Relaxed structures: amorphous C56H26Si10N8 at 2.795 g/cm³

A learned potential made each cell by melting and quenching, and DFT then relaxed it at 0 K.

A cell of the glass, at a fixed density (C69H32N10Si12), relaxed in r2SCAN+rVV10:
123
Lattice="9.2637 0 0 0 9.2637 0 0 0 9.2637" pbc="T T T"
C 4.695 3.1 0.054
H 0.382 3.793 0.061
C 5.933 2.322 0.321
C 7.063 5.086 0.334
C 0.227 7.651 0.346
C 2.517 8.39 0.309
C 5.805 7.212 0.442
C 2.998 0.553 0.534
C 4.489 4.492 0.535
C 0.798 6.276 0.467
H 1.845 6.458 0.648
H 1.781 2.327 0.692
H 2.417 4.122 0.719
C 1.661 1.248 0.782
C 5.55 0.933 0.888
H 6.368 8.064 0.858
C 8.069 0.38 1.096
H 6.534 2.811 1.06
H 7.842 5.219 1.071
C 8.555 8.208 1.116
H 8.113 3.429 1.313
C 3.207 4.568 1.329
C 5.716 4.958 1.277
H 2.414 7.881 1.25
H 2.887 5.592 1.531
C 6.66 0.371 1.572
C 4.126 0.782 1.593
H 4.229 6.481 1.63
N 8.925 2.981 1.711
N 0.377 5.6 1.728
C 5.306 6.412 1.691
H 3.93 1.744 2.067
C 1.273 0.988 2.256
C 8.213 7.467 2.253
H 6.485 3.21 2.385
Si 8.766 1.478 2.487
C 5.867 4.108 2.496
C 3.32 3.881 2.603
C 8.88 6.369 2.554
H 0.842 8.161 2.573
C 4.07 8.93 2.578
Si 0.492 4.131 2.652
H 1.95 1.657 2.752
C 6.504 8.958 2.785
C 1.51 8.936 2.898
C 2.861 8.324 2.958
C 5.272 8.401 3.037
C 4.571 3.58 3.058
N 2.058 3.638 3.217
C 5.331 6.961 3.349
C 7.73 8.303 3.333
H 8.533 9.025 3.502
H 8.908 6.084 3.576
Si 6.971 4.865 3.783
C 2.879 7.195 3.834
N 8.588 4.298 3.948
N 7.96 1.639 4.082
C 4.076 6.633 4.133
H 0.866 7.084 4.073
C 6.472 6.553 4.332
C 7.592 7.561 4.603
Si 4.964 3.016 4.729
N 2.547 1.153 4.764
Si 2.148 2.827 4.766
H 3.542 4.739 4.802
H 8.504 7.006 4.829
C 1.704 7.182 4.764
Si 1.395 9.072 4.828
Si 8.369 2.997 5.116
N 6.355 3.976 5.133
N 5.242 1.405 5.238
Si 6.926 0.975 5.408
C 3.497 3.836 5.416
H 0.784 5.355 5.376
N 0.739 3.106 5.624
C 4.357 6.656 5.581
Si 3.823 0.564 5.74
C 5.83 6.353 5.695
C 1.418 6.113 5.831
C 7.324 8.389 5.859
H 2.304 5.572 6.117
C 6.145 4.91 6.243
H 3.795 5.963 6.186
C 4.042 8.017 6.289
H 8.268 5.128 6.415
N 7.632 2.176 6.49
C 0.605 9.179 6.58
C 6.409 7.401 6.682
C 3.757 3.993 6.813
C 8.415 8.884 6.808
H 8.99 6.803 6.992
C 7.415 5.126 7.107
C 0.782 6.608 7.135
C 5.08 4.505 7.185
Si 1.125 2.901 7.269
C 5.218 8.065 7.276
C 2.862 8.242 7.313
C 2.801 0.585 7.355
C 1.354 7.996 7.388
C 1.277 1.037 7.462
H 6.081 1.189 7.536
C 2.918 3.315 7.667
C 7.074 6.474 7.668
H 4.973 5.403 7.784
H 5.495 3.782 7.892
C 7.958 9.152 8.037
Si 7.379 2.373 8.21
C 7.778 4.238 8.347
H 1.92 5.218 8.281
C 0.88 5.554 8.331
Si 5.223 0.329 8.368
C 0.101 4.204 8.353
H 7.064 8.662 8.372
C 3.567 1.083 8.5
C 3.684 2.551 8.619
H 3.087 6.56 8.602
C 3.353 7.624 8.63
C 4.819 7.757 8.71
C 0.786 0.696 8.89
C 1.142 8.476 8.865
C 8.497 0.889 8.978
H 4.3 5.192 9.003
C 6.764 6.368 8.958

A cell of the glass, at a fixed density (C69H32N10Si12), relaxed in r2SCAN+rVV10:
123
Lattice="9.2637 0 0 0 9.2637 0 0 0 9.2637" pbc="T T T"
C 4.402 6.035 0.001
H 1.687 6.537 0.031
C 6.131 0.914 0.106
C 3.141 3.748 0.15
H 2.466 8.008 0.24
Si 7.766 2.027 0.267
C 7.803 3.955 0.277
C 7.781 6.764 0.305
Si 3.479 1.98 0.55
H 1.112 3.205 0.568
C 6.369 4.553 0.663
C 6.573 8.85 0.733
N 5.135 1.687 0.817
N 0.65 9.089 1.166
C 3.836 5.71 1.289
C 8.874 4.309 1.373
C 3.002 4.6 1.35
H 3.72 8.512 1.526
C 0.803 3.407 1.586
C 8.024 6.601 1.629
H 0.715 8.316 1.82
Si 1.042 1.376 1.922
C 5.904 4.169 1.919
H 5.499 6.759 1.855
N 2.734 1.579 2.04
N 7.573 1.849 1.969
C 8.904 5.555 1.995
H 2.434 7.359 1.966
Si 5.952 2.374 2.13
C 6.712 8.576 2.103
C 1.925 4.25 2.203
C 4.699 6.248 2.379
C 3.162 8.067 2.353
C 7.576 7.574 2.536
H 6.242 9.204 2.834
H 2.643 8.855 2.863
C 5.287 4.988 2.97
H 8.273 4.107 3.105
C 0.526 5.931 3.074
C 1.662 5.209 3.229
C 4.069 7.317 3.258
N 5.201 1.604 3.432
N 0.456 1.058 3.5
Si 8.246 1.905 3.489
Si 3.556 1.958 3.479
H 7.125 5.839 3.47
H 4.849 7.988 3.634
C 8.152 7.469 3.843
Si 3.961 4.149 3.936
H 1.893 3.267 3.979
C 6.335 5.343 3.989
C 0.122 6.937 3.991
C 8.226 3.636 4.117
C 2.694 5.41 4.302
H 2.126 8.483 4.43
C 3.338 6.761 4.452
H 5.879 6.086 4.64
N 7.407 1.123 4.68
N 2.942 0.987 4.808
Si 1.303 1.375 4.909
C 0.142 3.903 4.872
C 7.022 4.322 4.85
H 6.518 8.137 4.917
Si 5.863 1.678 4.984
C 1.387 3.18 4.97
C 2.288 7.665 5.108
C 7.525 7.767 5.097
H 4.118 6.605 5.199
C 0.908 7.076 5.251
C 6.017 3.383 5.595
C 4.671 4.039 5.606
Si 8.245 0.122 5.714
C 3.599 0.234 5.801
C 2.276 5.196 5.807
C 9.153 4.806 5.992
H 4.771 5.044 6.012
C 7.698 5.161 5.968
C 4.911 0.556 6.05
C 2.21 3.737 6.122
C 0.974 5.841 6.066
C 7.457 6.664 6.18
N 0.501 0.823 6.258
H 3.781 2.257 6.292
C 3.641 3.309 6.405
H 3.059 5.667 6.384
C 2.861 8.273 6.44
C 0.603 7.133 6.745
C 5.791 8.992 6.797
H 8.718 3.018 6.93
C 6.513 3.251 7.015
C 6.187 6.656 6.982
C 5.33 7.751 7.048
C 7.199 0.063 7.119
H 7.263 2.472 7.083
C 9.261 3.912 7.232
C 3.94 7.495 7.193
C 7.125 4.588 7.277
C 8.465 7.045 7.29
C 1.426 3.475 7.406
H 3.827 3.514 7.446
H 7.25 1.022 7.586
C 1.544 7.972 7.591
H 3.577 1.316 7.675
Si 1.21 1.678 7.677
H 5.716 3.004 7.722
C 6.151 5.552 7.731
H 2.554 5.124 7.978
C 7.95 8.338 7.954
C 8.277 4.592 8.223
C 3.601 6.778 8.321
H 5.693 0.713 8.41
C 2.812 1.067 8.408
C 2.09 4.282 8.473
C 8.559 6.081 8.492
H 2.977 0.02 8.603
C 2.263 7.267 8.737
N 9.2 1.463 8.785
H 0.317 6.106 8.838
Si 0.24 8.983 8.781
H 4.117 3.982 8.99
C 5.644 5.436 9.027
H 1.321 4.732 9.08
C 7.24 7.961 9.168

A cell of the glass, at a fixed density (C69H32N10Si13), relaxed in r2SCAN+rVV10:
124
Lattice="9.3281 0 0 0 9.3281 0 0 0 9.3281" pbc="T T T"
H 6.977 5.91 0.02
C 6.654 1.606 0.088
C 3.057 4.717 0.191
C 9.325 1.368 0.294
H 4.075 4.309 0.299
H 5.113 3.096 0.357
H 8.405 6.774 0.572
C 0.618 4.427 0.718
C 9.184 9.201 0.689
H 6.727 8.462 0.842
C 2.056 3.888 1.002
Si 3.237 6.321 1.009
H 9.293 3.65 1.167
C 6.59 1.391 1.505
N 3.118 9.063 1.52
H 5.565 6.156 1.58
Si 3.783 1.281 1.775
H 6.519 3.724 1.789
H 8.016 4.524 1.84
N 5.433 0.858 2.016
N 1.877 6.721 1.977
N 0.558 9.258 1.984
Si 0.181 1.757 2.058
Si 0.52 5.716 2.097
H 5.049 4.037 2.157
C 4.638 6.145 2.165
C 7.7 1.546 2.305
C 7.135 4.322 2.431
Si 1.876 8.35 2.445
Si 8.251 8.805 2.504
H 7.697 6.489 2.588
Si 2.853 3.771 2.739
C 4.414 4.715 2.709
H 6.626 5.248 2.654
N 8.615 6.866 2.822
H 3.848 7.965 2.885
Si 5.905 8.677 2.929
N 3.119 2.062 3.134
C 4.64 7.29 3.195
C 0.569 4.543 3.494
C 7.424 2.07 3.583
C 7.454 3.597 3.703
H 4.748 4.64 3.741
Si 1.574 1.878 3.94
C 1.8 4.168 4.106
N 1.538 8.501 4.076
C 8.804 4.015 4.154
C 8.619 0.137 4.325
C 6.432 1.392 4.55
C 0.771 0.3 4.612
H 1.742 6.05 4.599
H 3.309 6.234 4.56
C 4.121 6.957 4.581
C 5.863 0.035 4.673
C 6.406 3.704 4.741
Si 8.738 6.571 4.705
C 7.91 1.437 4.777
H 2.173 8.166 4.782
C 5.709 2.541 4.981
C 4.513 0.045 5.235
C 1.461 3.195 5.247
C 6.778 8.273 5.161
C 8.222 8.319 5.172
C 9.315 3.39 5.347
C 6.14 4.771 5.496
C 1.138 6.193 5.476
C 3.872 8.144 5.527
C 6.326 7.107 5.62
C 3.88 1.23 5.715
C 4.568 2.483 5.717
C 7.179 5.853 5.707
C 8.506 2.283 5.841
C 4.948 6.907 5.78
H 1.034 5.216 5.931
C 0.636 0.196 6.134
C 2.685 1.27 6.353
C 5.024 4.706 6.37
C 2.695 8.118 6.377
C 4.222 3.579 6.522
N 1.956 6.895 6.469
C 9.025 8.382 6.472
C 2.032 2.637 6.625
C 8.57 3.772 6.596
H 0.25 7.483 6.583
H 6.442 9.277 6.63
C 1.962 0.048 6.801
C 9.201 1.387 6.764
H 6.352 1.683 6.906
C 4.704 6.023 6.929
C 7.798 5.061 6.969
C 6.695 0.739 7.301
H 6.898 7.434 7.414
H 4.475 9.215 7.429
C 0.832 2.278 7.52
C 3.052 3.453 7.478
H 6.924 4.72 7.529
H 0.117 6.324 7.642
Si 3.045 6.281 7.558
C 8.132 0.785 7.691
C 0.106 3.54 7.737
H 5.388 6.301 7.74
C 8.545 8.66 7.867
H 4.257 1.476 7.997
H 5.735 3.015 8.047
N 2.696 4.717 8.123
C 8.687 5.675 8.073
C 1.631 0.064 8.327
C 4.538 0.489 8.342
C 7.4 7.743 8.321
H 8.107 2.692 8.491
C 6.003 0.473 8.62
C 0.119 4.52 8.645
C 1.255 1.49 8.735
C 0.428 8.534 8.8
C 8.076 1.693 8.878
N 3.303 7.225 8.945
H 0.726 7.496 8.93
C 7.851 6.487 9.008
C 6.01 2.955 9.096
C 6.361 8.424 9.148
Si 3.177 8.875 9.135
H 5.477 7.782 9.168
Si 2.72 2.469 9.326
H 6.701 3.77 9.301

A cell of the glass, at a fixed density (C69H32N10Si12), relaxed in r2SCAN+rVV10:
123
Lattice="9.2637 0 0 0 9.2637 0 0 0 9.2637" pbc="T T T"
N 2.767 3.202 0.114
N 2.17 5.938 0.092
C 7.416 4.204 0.204
H 5.904 1.276 0.358
Si 3.565 6.873 0.4
C 0.595 0.821 0.539
H 1.675 0.908 0.56
H 9.25 2.898 0.565
C 5.135 4.445 0.811
C 6.211 6.683 0.898
C 8.695 7.95 0.999
C 4.949 5.925 1.115
Si 4.027 0.356 1.168
C 5.824 0.647 1.245
C 9.242 2.036 1.223
C 9.134 5.55 1.195
H 6.539 9.116 1.18
C 1.43 5.729 1.344
C 0.272 8.924 1.345
H 8.193 1.819 1.43
H 4.406 3.908 1.397
C 6.509 4.026 1.361
N 3.287 8.112 1.55
Si 2.4 2.911 1.728
H 6.464 2.995 1.702
H 8.928 4.73 1.866
H 1.517 6.679 1.873
C 8.543 6.753 1.859
C 7.075 6.717 1.988
H 6.038 1.279 2.099
N 3.537 1.678 2.166
H 6.718 4.659 2.205
H 4.731 5.957 2.193
C 1.902 4.594 2.265
C 0.853 2.232 2.456
C 0.822 9.058 2.619
H 8.021 0.363 2.748
H 8.014 3.788 2.746
C 1.111 0.982 3.1
H 8.034 2.137 3.063
Si 2.907 7.618 3.145
H 6.432 9.058 3.12
C 9.088 6.965 3.265
C 6.663 6.889 3.352
H 5.714 7.4 3.449
C 0.991 7.914 3.437
C 8.238 3.09 3.528
C 1.097 4.509 3.506
C 7.443 9.125 3.499
C 2.733 4.674 3.556
C 0.479 3.138 3.683
Si 3.523 1.2 3.799
H 5.854 4.966 3.847
H 7.615 5.105 3.805
C 3.371 6.004 3.777
H 6.234 3.171 3.949
C 7.846 7.684 3.886
N 3.933 8.789 4.013
C 6.693 5.59 4.089
C 0.499 5.75 4.091
H 1.463 6.229 4.166
C 1.743 1.187 4.381
C 7.144 3.078 4.539
N 4.505 2.253 4.652
C 7.377 0.542 4.772
C 0.988 2.405 4.926
C 4.192 6.042 4.897
C 1.032 8.196 4.877
Si 3.448 3.569 4.971
C 7.145 1.8 5.221
C 1.611 0.043 5.3
H 7.102 3.851 5.288
C 4.486 8.46 5.255
H 0.11 2.01 5.437
C 7.982 7.644 5.393
H 2.442 5.807 5.642
C 0.338 5.879 5.614
C 4.735 7.172 5.586
C 4.375 4.901 5.676
Si 7.02 6.131 5.826
C 0.207 7.36 5.753
C 7.592 8.953 5.858
C 1.966 2.953 5.955
Si 5.21 1.749 6.136
N 4.643 0.163 6.252
H 8.48 4.201 6.338
C 1.631 5.553 6.288
C 8.487 5.255 6.479
C 1.951 0.25 6.696
C 7.071 1.703 6.664
C 1.655 4.17 6.821
C 5.521 6.595 6.758
C 7.459 0.363 7.036
C 1.903 1.781 7.005
C 4.694 5.363 7.045
H 0.605 3.964 7.094
H 1.726 6.262 7.118
C 0.279 7.78 7.131
N 4.512 2.708 7.364
C 7.621 2.745 7.502
H 3.739 5.742 7.455
H 5.906 8.494 7.514
C 0.925 8.87 7.549
Si 3.546 8.935 7.494
C 0.579 1.79 7.641
C 8.908 2.663 7.607
C 8.557 5.745 7.911
C 5.609 7.532 7.922
C 8.678 7.105 8.005
Si 3.196 2.136 8.205
Si 5.163 4.061 8.2
N 4.195 7.609 8.304
C 7.984 0.14 8.396
C 0.212 0.567 8.403
C 6.814 3.446 8.415
Si 1.888 4.425 8.612
N 3.532 0.668 8.857
H 6.326 2.598 8.941
C 6.571 7.332 9.031
C 7.952 7.967 8.978
H 7.48 0.802 9.08
H 0.605 4.109 9.13
C 8.374 5.112 9.22

A cell of the glass, at a fixed density (C67H31N9Si12), relaxed in r2SCAN+rVV10:
119
Lattice="9.1728 0 0 0 9.1728 0 0 0 9.1728" pbc="T T T"
C 4.03 4.812 0.014
H 5.101 3.075 0.135
C 4.039 3.3 0.143
H 0.268 3.857 0.112
C 0.615 7.369 0.29
H 3.482 0.099 0.392
C 1.297 3.775 0.427
C 1.659 5.208 0.472
C 8.875 8.508 0.718
C 2.523 8.907 0.739
H 7.171 1.654 0.758
C 7.559 5.67 0.761
H 4.467 5.145 0.95
C 7.832 4.319 1.062
C 0.821 6.172 1.109
C 1.658 0.812 1.166
H 5.261 7.973 1.179
H 4.221 1.598 1.296
C 0.342 0.487 1.417
C 3.629 2.506 1.389
H 8.062 8.186 1.364
H 6.015 1.625 1.678
C 2.226 2.037 1.758
C 1.243 3.16 1.838
N 5.755 7.95 2.071
C 8.676 1.282 2.187
Si 6.773 6.55 2.196
H 4.016 3.015 2.255
C 7.946 3.703 2.421
H 3.058 5.045 2.431
Si 2.852 8.171 2.441
C 9.083 2.649 2.544
N 5.484 5.437 2.593
C 6.313 1.701 2.74
H 2.338 1.706 2.781
Si 0.486 6.45 2.817
C 7.534 0.823 2.913
C 6.586 3.171 2.868
Si 3.9 6.16 2.93
C 5.539 4.136 3.011
Si 5.483 0.101 3.178
N 1.307 7.921 3.155
N 3.744 0.228 3.277
N 8.036 6.623 3.347
Si 1.668 3.829 3.535
N 1.105 5.364 3.999
C 4.635 3.729 4.1
C 0.444 2.562 4.166
Si 7.376 4.154 4.345
Si 3.103 1.412 4.384
C 3.224 3.278 4.363
Si 7.605 0.368 4.646
C 1.266 1.259 4.598
H 5.221 2.938 4.56
Si 0.976 8.638 4.645
C 3.785 6.012 4.786
C 5.915 8.957 4.983
Si 8.009 6.84 5.081
C 8.557 2.999 5.216
C 4.622 4.781 5.16
Si 2.056 5.939 5.264
N 8.633 8.377 5.268
C 6.085 5.136 5.4
C 6.334 6.516 5.413
C 4.154 7.306 5.432
C 5.507 7.607 5.383
C 5.394 0.986 5.603
H 1.31 1.354 5.678
C 7.716 1.795 5.789
N 1.873 7.634 5.76
C 3.544 3.782 5.862
C 3.193 8.1 5.922
C 3.998 1.275 6.009
C 6.261 1.955 6.027
H 0.26 5.09 6.032
H 1.801 2.557 6.351
C 8.892 5.926 6.437
N 2.33 4.494 6.471
H 0.33 1.055 6.702
C 3.446 0.128 6.806
C 4.055 2.637 6.802
C 9.066 3.208 6.758
H 0.404 6.686 6.823
C 8.695 1.727 6.973
C 1.407 3.35 6.966
C 5.564 2.682 7.094
H 2.475 0.441 7.204
H 5.953 3.667 7.213
H 4.557 5.28 7.16
H 2.607 4.927 7.384
H 2.526 6.771 7.402
C 8.142 5.366 7.571
C 8.217 4.026 7.721
H 8.765 8.525 7.733
C 4.447 8.881 7.865
C 5.714 0.305 8.147
C 6.026 1.699 8.141
H 5.928 4.863 8.102
H 1.542 8.581 8.06
C 3.364 2.587 8.198
C 4.983 5.347 8.156
C 4.226 7.581 8.292
C 8.388 1.314 8.351
C 1.87 2.938 8.356
C 5.287 6.749 8.387
C 2.877 6.977 8.413
C 6.589 7.229 8.382
C 6.803 8.58 8.416
H 3.455 1.543 8.472
H 1.414 1.96 8.487
C 8.221 9.019 8.545
C 7.548 6.148 8.611
H 0.039 6.945 8.614
C 7.241 2.042 8.912
C 7.505 3.508 8.948
H 6.501 3.914 8.892
C 1.877 7.985 8.911
H 0.047 1.623 8.958
C 2.796 5.621 9.047

A cell of the glass, at a fixed density (C68H32N10Si12), relaxed in r2SCAN+rVV10:
122
Lattice="9.2359 0 0 0 9.2359 0 0 0 9.2359" pbc="T T T"
N 7.633 1.855 0
N 1.119 1.548 0.14
H 8.39 4.278 0.221
N 0.18 4.238 0.286
C 5.136 2.725 0.414
H 2.807 4.513 0.353
C 7.778 7.974 0.504
C 4.823 1.238 0.641
H 9.115 6.253 0.601
Si 2.921 6.729 0.647
Si 1.912 0.162 0.716
H 4.312 4.627 0.806
H 7.389 1.791 0.972
C 6.769 4.857 0.995
C 4.624 7.492 0.957
C 3.446 0.95 1.098
Si 0.758 2.883 1.121
H 5.231 6.587 1.056
C 8.396 6.764 1.219
H 6.684 0.408 1.339
C 4.559 3.695 1.274
H 2.989 1.874 1.408
C 6.025 3.637 1.436
C 7.286 8.83 1.686
N 2.101 3.531 1.946
C 4.518 0.57 2.007
C 7.524 5.742 1.972
H 8.968 7.241 2.003
H 9.142 2.252 2.14
N 2.047 6.35 2.066
H 8.16 0.009 2.174
N 1.206 9.094 2.197
C 4.826 8.318 2.259
H 5.615 6.232 2.484
C 6.54 2.956 2.615
H 4.414 5.381 2.623
Si 3.67 3.176 2.729
C 6.363 8.138 2.726
C 8.239 4.768 2.911
Si 1.746 4.92 2.871
C 6.519 6.597 2.923
Si 1.47 7.625 2.988
C 4.519 1.519 3.199
C 7.717 3.54 3.157
C 5.927 1.951 3.325
Si 1.294 0.919 3.529
C 4.405 4.774 3.514
C 4.146 7.808 3.632
H 1.517 2.428 3.693
H 4.383 6.775 3.734
C 0.166 4.979 3.792
C 3.074 4.658 4.067
C 0.079 7.342 4.126
C 6.334 8.814 4.146
C 8.956 0.479 4.233
C 8.012 1.398 4.247
C 2.727 7.959 4.219
C 6.622 1.065 4.286
C 8.258 2.81 4.317
C 6.375 6.092 4.316
C 4.103 0.74 4.446
C 2.657 0.239 4.518
C 5.385 5.111 4.498
C 8.619 8.382 4.583
C 4.901 8.682 4.574
C 0.284 6.094 4.693
Si 0.684 3.364 4.782
H 6.418 3.166 5.249
C 7.293 8.161 5.202
H 4.273 1.316 5.341
H 6.229 1.28 5.292
H 4.464 2.746 5.263
C 2.935 4.165 5.339
C 7.452 3.227 5.536
C 6.9 6.739 5.461
C 2.474 7.176 5.593
H 4.822 8.347 5.597
H 7.635 4.284 5.727
C 5.108 4.62 5.749
C 1.295 6.054 5.839
H 3.384 6.618 5.834
C 2.188 0.373 5.886
C 4.141 3.532 5.938
C 1.719 4.612 5.887
H 7.178 8.76 6.117
H 8.96 0.7 6.27
C 1.001 2.395 6.415
C 2.169 1.574 6.572
C 2.285 8.339 6.601
C 6.679 6.147 6.703
C 7.725 2.407 6.765
C 5.868 5.025 6.787
C 8.998 1.605 6.86
C 1 3.799 6.922
H 9.171 4.112 6.854
H 5.15 7.359 6.868
N 0.714 6.273 7.247
C 3.975 3.08 7.369
C 3.532 8.575 7.369
H 7.822 3.18 7.543
C 3.2 1.778 7.604
C 4.487 7.521 7.712
C 3.979 0.538 7.75
H 3.384 3.873 7.807
H 4.075 6.529 7.889
Si 0.932 7.815 7.899
H 6.989 8.393 7.867
Si 6.461 1.711 7.978
C 5.88 4.398 8.029
H 8.181 6.345 8.105
C 7.099 6.375 8.115
C 5.268 3.09 8.192
Si 1.152 4.932 8.299
C 5.164 0.409 8.64
Si 8.957 1.049 8.603
H 2.755 2 8.562
C 6.733 7.713 8.672
N 8.863 8.601 8.782
C 6.588 5.194 8.91
C 5.281 8.093 8.883
N 2.679 5.303 8.953
N 1.995 7.91 9.194
